Relaxed point defects in HgCd3S4 (P-43m)

Each is one defect in a periodic cell, named by the atoms that it adds and removes. Nearby atoms may have rearranged, and its site needn't be the most stable one. Unless it was free, the lattice is the bulk crystal's, which may come from another functional.

One interstitial H atom (Cd18HHg6S24, charge +1), loosely relaxed in HSE06:
49
Lattice="-5.8607 -5.8607 5.8607 -5.8607 5.8607 5.8607 -5.8607 0 -11.7214" pbc="T T T"
S -7.354 -1.496 -10.211
S -7.365 1.441 -7.312
Cd -8.69 -2.832 -6.014
Hg -5.835 0.007 -5.842
Cd -8.795 2.903 -5.825
S -7.324 -1.469 -4.385
S -10.254 1.45 -4.391
S -10.028 -4.161 -4.163
H -9.245 -3.378 -3.383
Cd -2.962 0.007 -2.963
Cd -5.854 -2.928 -2.92
Cd -8.79 -0.003 -2.93
Cd -11.691 2.896 -2.93
Cd -5.861 2.92 -2.924
Cd -11.888 -2.842 -2.835
S -7.33 -4.387 -1.467
S -16.077 -1.497 -1.494
S -10.256 -1.472 -1.475
S -4.38 -1.466 -1.473
S -13.167 1.444 -1.484
S -7.346 1.478 -1.479
S -10.263 4.359 -1.446
Cd -8.79 -2.925 -0.003
Hg -11.664 0.021 0.035
Hg -5.893 -0.026 -0.037
Cd -8.775 2.922 0.025
S -13.169 -1.49 1.447
S -4.411 1.459 1.443
S -10.251 -4.372 1.465
S -7.347 -1.465 1.469
S -10.235 1.484 1.498
S -7.329 4.399 1.484
Cd -5.861 -2.923 2.888
Cd -8.779 0.007 2.946
Cd -2.972 0.03 2.916
Cd -5.858 2.904 2.895
Cd -14.557 -0.152 3.024
S -7.356 -4.359 4.368
S -10.25 -1.471 4.376
S -4.416 -1.46 4.359
S -7.33 1.493 4.393
Hg -6.213 5.505 5.509
Hg -11.722 -0.026 5.848
Hg -5.872 0.009 5.847
Cd -8.833 -2.927 5.868
Cd -8.824 2.907 5.864
S -7.368 -1.456 7.307
S -10.267 1.464 7.326
Cd -8.794 0.032 8.768

One interstitial H atom (Cd18HHg6S24, atomic moments summing to 0.6 μB), loosely relaxed in HSE06:
49
Lattice="-5.8607 -5.8607 5.8607 -5.8607 5.8607 5.8607 -5.8607 0 -11.7214" pbc="T T T"
S -7.376 1.414 -7.343
Cd -8.715 -2.838 -6.025
Hg -5.814 0.015 -5.886
Cd -8.836 2.896 -5.892
Hg -11.657 -5.797 -5.807
S -7.311 -1.454 -4.42
S -10.264 1.446 -4.394
S -9.889 -4.012 -4.016
H -9.131 -3.199 -3.224
Cd -2.944 -0.018 -2.951
Cd -11.772 2.89 -2.968
Cd -5.889 -2.944 -2.936
Cd -8.8 -0.019 -2.949
Cd -5.87 2.899 -2.945
Cd -11.905 -2.847 -2.848
S -10.279 -1.456 -1.464
S -4.403 -1.494 -1.501
S -13.206 1.416 -1.488
S -7.347 1.45 -1.496
S -10.282 4.326 -1.486
Cd -8.795 -2.93 -0.021
Hg -11.713 0.015 0.042
Hg -5.849 -0.019 -0.03
Cd -8.796 2.89 -0.012
S -10.248 -4.386 1.447
S -13.203 -1.521 1.436
S -7.351 -1.463 1.438
S -4.411 1.464 1.441
S -10.255 1.471 1.488
S -7.36 4.36 1.453
Cd -5.92 -2.956 2.896
Cd -8.8 -0.029 2.929
Cd -2.969 -0.032 2.871
Cd -5.881 2.908 2.912
Cd -14.568 -0.154 3.015
S -7.389 -4.379 4.331
S -4.444 -1.477 4.347
S -4.383 4.325 4.338
S -10.284 -1.483 4.367
S -13.178 1.444 4.413
S -7.355 1.456 4.372
Cd -8.818 -2.959 5.812
Hg -5.872 0.006 5.845
Cd -8.805 2.918 5.844
Hg -11.7 -0.033 5.901
S -7.377 -1.471 7.284
S -10.262 1.471 7.33
S -7.38 4.337 7.343
Cd -8.839 -0.031 8.775

One interstitial H atom (Cd18HHg6S24, charge -1), relaxed in HSE06:
49
Lattice="-5.8607 -5.8607 5.8607 -5.8607 5.8607 5.8607 -5.8607 0 -11.7214" pbc="T T T"
S -7.387 1.5 -7.35
S -10.162 -1.578 -7.22
Hg -5.769 0.055 -5.982
Hg -11.656 -0.066 -5.873
Cd -8.82 2.93 -5.843
Cd -8.599 -3.099 -5.609
S -10.466 -4.382 -4.408
S -7.301 -1.235 -4.423
S -10.295 1.509 -4.376
Cd -11.79 -2.879 -2.917
Cd -14.655 0.035 -2.894
Cd -3.031 -0.042 -2.912
Cd -8.796 0.088 -2.917
Cd -5.884 2.936 -2.896
Cd -11.713 3.029 -2.928
S -4.501 -1.589 -1.56
S -10.143 4.503 -1.593
S -10.208 -1.483 -1.499
S -13.129 1.485 -1.52
S -7.335 1.502 -1.413
S -7.343 -4.378 -1.26
Hg -5.829 -0.071 -0.051
Hg -11.682 -0.007 -0.015
Hg -0.11 -0.027 -0.031
Cd -8.826 3.011 -0.027
Cd -8.791 -2.866 0.099
S -13.164 -1.512 1.44
S -10.19 1.477 1.445
S -10.265 -4.353 1.5
S -1.562 -1.487 1.464
S -4.415 1.437 1.488
S -7.363 4.367 1.54
S -7.306 -1.429 1.556
H -13.317 1.626 1.616
Cd -14.479 0.255 2.744
Cd -11.984 2.76 2.744
Cd -5.858 -2.911 3.019
Cd -8.796 0.038 2.974
Cd -2.985 -0.04 2.985
Cd -5.875 2.897 2.956
S -7.426 -4.39 4.364
S -10.266 -1.451 4.421
S -4.413 4.398 4.392
S -7.323 1.464 4.453
Cd -8.872 2.922 5.836
Cd -8.824 -2.938 5.893
Hg -11.726 -0.024 5.965
S -7.387 -1.435 7.33
S -10.266 1.497 7.398
